Relaxed structures: Fm-3m Pt(111) on P3121 AlAsO4(0001)

13 cells of Pt(111) on 4 of AlAsO4(0001), with [13-4] along [11-20]; the film is strained by −1.2% and −1.2% in the plane and +1.8% along its normal. The learned potential PET-MAD placed the film on the substrate, for up to three pairs of terminations. DFT then relaxed up to 6 Å on each side of the interface, with the rest of the substrate held and the rest of the film rigid, and the same atoms of each slab alone.

The strained slab of Fm-3m Pt(111) alone (Pt78), relaxed in r2SCAN+rVV10:
78
Lattice="9.917 0 0 -4.9585 8.5884 0 0 0 25.6" pbc="T T F"
Pt 8.073 0.618 7.07
Pt 5.403 1.279 7.07
Pt 2.733 1.939 7.072
Pt 0.063 2.6 7.071
Pt 7.31 3.261 7.071
Pt 4.64 3.921 7.071
Pt 1.97 4.581 7.07
Pt -0.7 5.242 7.071
Pt -3.37 5.904 7.07
Pt 3.877 6.564 7.07
Pt 1.207 7.224 7.071
Pt -1.462 7.885 7.071
Pt -4.133 8.545 7.07
Pt 2.332 0.333 9.385
Pt -0.338 0.993 9.384
Pt 6.91 1.654 9.384
Pt 4.24 2.314 9.385
Pt 1.569 2.976 9.386
Pt -1.1 3.636 9.386
Pt 6.147 4.297 9.385
Pt 3.477 4.957 9.384
Pt 0.808 5.618 9.384
Pt -1.863 6.279 9.385
Pt 5.384 6.939 9.384
Pt 2.715 7.6 9.384
Pt 0.044 8.261 9.385
Pt 6.515 0.078 11.667
Pt 3.845 0.738 11.668
Pt 1.175 1.399 11.667
Pt 8.422 2.059 11.667
Pt 5.752 2.72 11.667
Pt 3.083 3.381 11.667
Pt 0.412 4.042 11.668
Pt -2.258 4.702 11.668
Pt 4.99 5.363 11.667
Pt 2.32 6.024 11.667
Pt -0.35 6.684 11.667
Pt -3.02 7.345 11.667
Pt 4.227 8.005 11.667
Pt 8.044 0.49 13.948
Pt 5.374 1.151 13.948
Pt 2.704 1.812 13.948
Pt 0.034 2.472 13.948
Pt 7.281 3.133 13.948
Pt 4.611 3.794 13.948
Pt 1.941 4.454 13.948
Pt -0.729 5.115 13.948
Pt 6.518 5.776 13.948
Pt 3.848 6.436 13.948
Pt 1.178 7.097 13.948
Pt -1.491 7.758 13.948
Pt -4.162 8.418 13.948
Pt 2.322 0.272 16.238
Pt -0.348 0.933 16.238
Pt 6.899 1.593 16.238
Pt 4.229 2.254 16.238
Pt 1.559 2.915 16.238
Pt -1.111 3.575 16.238
Pt 6.136 4.236 16.238
Pt 3.467 4.897 16.238
Pt 0.797 5.557 16.238
Pt -1.873 6.218 16.238
Pt 5.374 6.879 16.238
Pt 2.704 7.539 16.238
Pt 0.034 8.2 16.238
Pt 6.516 0.05 18.568
Pt 3.846 0.71 18.568
Pt 1.176 1.371 18.568
Pt 8.423 2.031 18.568
Pt 5.753 2.692 18.568
Pt 3.083 3.353 18.568
Pt 0.413 4.013 18.568
Pt -2.257 4.674 18.568
Pt 4.99 5.335 18.568
Pt 2.32 5.995 18.568
Pt -0.35 6.656 18.568
Pt -3.02 7.317 18.568
Pt 4.227 7.977 18.568
